Relaxed surfaces of SiFe6Sb3 (P63/m)

Miller indices refer to the conventional cell with roughly a = 9.7 Å, c = 4.0 Å. A slab's termination, or an adsorbate's site, needn't be the most stable one. Unless it was free, the lattice is the bulk crystal's, which may come from another functional.

A (0001) slab (48 Fe, 24 Sb and 8 Si atoms, net moment 121.4 μB), relaxed in r2SCAN:
80
Lattice="10.0999 0 0 -5.0499 8.7468 0 0 0 27.7439" pbc="T T F"
Sb 6.26 0.555 6.139
Sb 2.401 3.048 6.139
Sb 6.489 5.144 6.139
Fe 4.266 1.722 7.338
Fe 6.476 2.833 7.338
Fe 4.408 4.191 7.338
Si 0 5.831 7.332
Fe -1.806 4.548 7.757
Fe 2.015 4.909 7.757
Fe -0.208 8.037 7.757
Sb 2.784 0.251 8.997
Fe 6.055 0.827 9.035
Sb 8.49 2.285 8.997
Fe 2.739 3.089 9.035
Fe 6.356 4.83 9.035
Sb 3.876 6.21 8.997
Si 5.05 2.916 9.238
Fe 0.243 4.292 9.246
Fe -1.455 6.391 9.246
Fe 1.212 6.811 9.246
Fe -1.924 4.399 10.807
Fe 2.202 4.881 10.807
Fe -0.278 8.214 10.807
Fe 3.92 1.893 11.032
Fe 6.501 2.448 11.032
Fe 4.729 4.406 11.032
Sb 1.151 2.36 11.082
Si 0 5.831 11.055
Sb -3.582 6.57 11.082
Sb 2.43 8.564 11.082
Sb 3.004 0.102 12.826
Sb 8.51 2.55 12.826
Sb 3.636 6.094 12.826
Fe 5.66 0.68 12.865
Si 5.05 2.916 12.914
Fe 2.809 3.506 12.865
Fe 0.516 4.432 12.913
Fe 6.682 4.562 12.865
Fe -1.469 6.084 12.913
Fe 0.953 6.977 12.913
Fe 4.097 1.769 14.831
Fe 6.519 2.663 14.831
Fe 4.534 4.314 14.831
Si 0 5.831 14.83
Sb 1.414 2.653 14.918
Fe -1.632 4.185 14.879
Fe 2.241 5.241 14.879
Sb -3.46 6.196 14.918
Fe -0.61 8.067 14.879
Sb 2.046 8.645 14.918
Sb 2.62 0.183 16.662
Sb 8.632 2.177 16.662
Si 5.05 2.916 16.689
Fe 0.321 4.341 16.712
Fe -1.451 6.299 16.712
Sb 3.899 6.387 16.662
Fe 1.13 6.854 16.712
Fe 5.328 0.533 16.937
Fe 2.848 3.866 16.937
Fe 6.974 4.348 16.937
Fe 3.838 1.936 18.498
Fe 6.505 2.356 18.498
Fe 4.807 4.455 18.498
Si 0 5.831 18.506
Sb 1.174 2.537 18.747
Fe -1.306 3.916 18.709
Fe 2.311 5.657 18.709
Sb -3.44 6.461 18.747
Fe -1.005 7.92 18.709
Sb 2.266 8.495 18.747
Fe 5.258 0.71 19.987
Fe 3.035 3.838 19.987
Fe 6.856 4.199 19.987
Si 5.05 2.916 20.412
Fe 0.641 4.555 20.405
Fe -1.426 5.914 20.405
Fe 0.784 7.025 20.405
Sb -1.439 3.603 21.605
Sb 2.649 5.699 21.605
Sb -1.21 8.192 21.605

A (11-21) slab (48 Fe, 24 Sb and 8 Si atoms, net moment 126.6 μB), relaxed in r2SCAN with the first 31 atoms held:
80
Lattice="10.8077 0 0 -3.35 10.2754 0 0 0 26.4" pbc="T T F"
Si 3.765 10.152 11.109
Sb 0.576 0.391 11.3
Fe -0.052 8.729 11.276
Sb 5.735 3.916 11.654
Sb 3.915 1.005 11.845
Fe 8.758 1.517 11.78
Sb 1.562 6.541 11.903
Fe 7.526 6.03 11.967
Sb -0.258 3.63 12.093
Sb 4.901 7.156 12.448
Fe 2.178 9.093 12.472
Si -1.638 7.67 12.639
Fe 6.476 1.396 12.876
Fe 7.067 8.654 12.973
Fe 7.97 3.806 13.14
Fe 4.816 9.822 13.26
Fe -1.319 9.886 13.547
Fe -1.123 5.627 13.668
Fe -0.221 0.779 13.835
Fe 0.37 8.037 13.932
Si 8.485 1.763 14.169
Fe 4.668 0.34 14.336
Sb 1.945 2.277 14.36
Sb 7.104 5.802 14.714
Fe -0.68 3.403 14.84
Sb 5.284 2.892 14.905
Fe -1.912 7.916 15.027
Sb 2.931 8.428 14.963
Sb 1.111 5.517 15.154
Fe 6.898 0.704 15.532
Sb 6.27 9.042 15.508
Sb 4.718 5.046 7.167
Sb 5.67 1.328 7.796
Fe 6.936 6.275 7.764
Fe 8.808 4.657 8.008
Si 2.584 8.671 8.015
Fe 2.645 6.307 8.066
Fe 4.68 7.582 8.057
Sb 6.908 8.915 8.195
Sb 8.573 2.134 8.429
Fe -1.366 7.071 8.512
Sb 0.476 5.071 8.635
Sb -0.621 9.601 8.74
Fe 6.44 4.049 8.921
Fe 4.402 9.976 8.878
Fe 0.993 7.553 9.4
Si 7.929 5.787 9.778
Fe 4.055 5.5 9.859
Fe 1.765 9.939 9.887
Fe 5.943 6.915 10.021
Fe 6.559 1.879 10.222
Fe 3.397 7.882 10.244
Fe -2.539 8.094 10.472
Fe 8.325 3.694 10.652
Fe 5.878 9.229 10.787
Fe -0.864 6.086 10.896
Si -0.265 9.536 15.638
Fe 7.863 3.334 15.885
Fe 1.027 0.273 16.102
Fe -1.46 5.629 16.081
Fe 9.556 1.425 16.352
Fe 3.49 1.407 16.553
Fe 0.088 7.422 16.636
Fe 1.143 2.68 16.866
Fe 1.721 9.657 16.888
Fe 5.745 2.132 17.421
Si -0.893 3.726 17.456
Fe 1.176 5.073 17.668
Sb 8.076 7.605 17.725
Sb 3.56 3.882 17.864
Fe 7.825 4.934 17.852
Fe -0.752 9.413 17.969
Fe 8.024 2.474 18.145
Sb 3.958 10.273 18.168
Fe -0.789 6.067 18.525
Sb 0.052 0.721 18.603
Fe 2.42 1.685 18.687
Si 4.437 0.539 18.777
Sb 1.266 7.691 18.952
Sb 6.231 3.77 19.518

A (11-21) slab (48 Fe, 24 Sb and 8 Si atoms, net moment 125.1 μB), relaxed in r2SCAN with the first 32 atoms held:
80
Lattice="10.8077 0 0 -3.35 10.2754 0 0 0 26.2333" pbc="T T F"
Si 8.485 1.763 10.822
Fe 4.668 0.34 10.989
Sb 1.945 2.277 11.012
Sb 7.104 5.802 11.367
Fe -0.68 3.403 11.493
Sb 5.284 2.892 11.558
Sb 2.931 8.428 11.615
Fe -1.912 7.916 11.68
Sb 1.111 5.517 11.806
Fe 6.898 0.704 12.185
Sb 6.27 9.042 12.161
Si -0.269 9.556 12.352
Fe 7.845 3.283 12.589
Fe 0.979 0.265 12.686
Fe -1.469 5.692 12.853
Fe 9.535 1.433 12.973
Fe 3.4 1.498 13.26
Fe 0.246 7.514 13.381
Fe 1.148 2.666 13.548
Fe 1.739 9.923 13.645
Si -0.954 3.649 13.882
Fe 6.037 2.227 14.049
Sb 3.315 4.164 14.073
Sb -2.334 7.689 14.427
Sb 6.653 4.778 14.618
Fe 0.689 5.29 14.553
Sb 7.651 0.039 14.676
Fe -0.543 9.803 14.74
Sb 2.481 7.403 14.866
Sb 0.181 0.653 15.221
Fe 8.267 2.59 15.245
Si 4.45 1.168 15.412
Fe 8.19 7.897 7.331
Sb 6.751 2.834 7.414
Fe 8.676 4.523 7.504
Sb 5.64 7.063 7.543
Si 7.173 0.188 7.769
Sb 0.804 0.315 7.843
Fe 5.921 9.541 7.81
Sb 1.754 7.164 7.868
Fe -0.684 6.395 7.96
Fe -0.14 8.958 8.203
Sb 4.028 1.143 8.48
Fe 9.035 1.672 8.527
Sb 0.026 3.812 8.661
Fe 7.615 6.068 8.788
Fe 2.262 9.322 9.099
Si -1.686 7.779 9.459
Fe 6.451 1.485 9.697
Fe 6.968 8.56 9.675
Fe 8.016 3.773 9.755
Fe 4.727 9.82 9.961
Fe -1.294 9.989 10.236
Fe -1.12 5.631 10.313
Fe 10.534 0.703 10.39
Fe 0.44 8.005 10.49
Fe -1.663 5.201 15.743
Fe 2.401 2.227 15.843
Fe -0.103 7.575 15.92
Fe 0.071 3.217 15.997
Fe 4.857 3.385 16.272
Fe 6.484 1.446 16.537
Fe 1.569 9.433 16.479
Fe 2.617 4.646 16.558
Si 0.463 5.427 16.774
Fe 7.322 3.884 17.134
Fe 1.969 7.138 17.445
Sb -1.249 9.394 17.572
Fe 3.899 1.259 17.706
Sb 8.907 1.788 17.754
Fe -1.083 4.248 18.031
Fe -0.539 6.81 18.273
Sb 1.323 2.616 18.391
Fe 3.664 3.665 18.424
Sb 7.831 6.042 18.366
Si 5.762 2.743 18.464
Sb 3.944 6.143 18.69
Fe 0.908 8.683 18.729
Sb 6.183 0.096 18.819
Fe 1.395 5.309 18.903
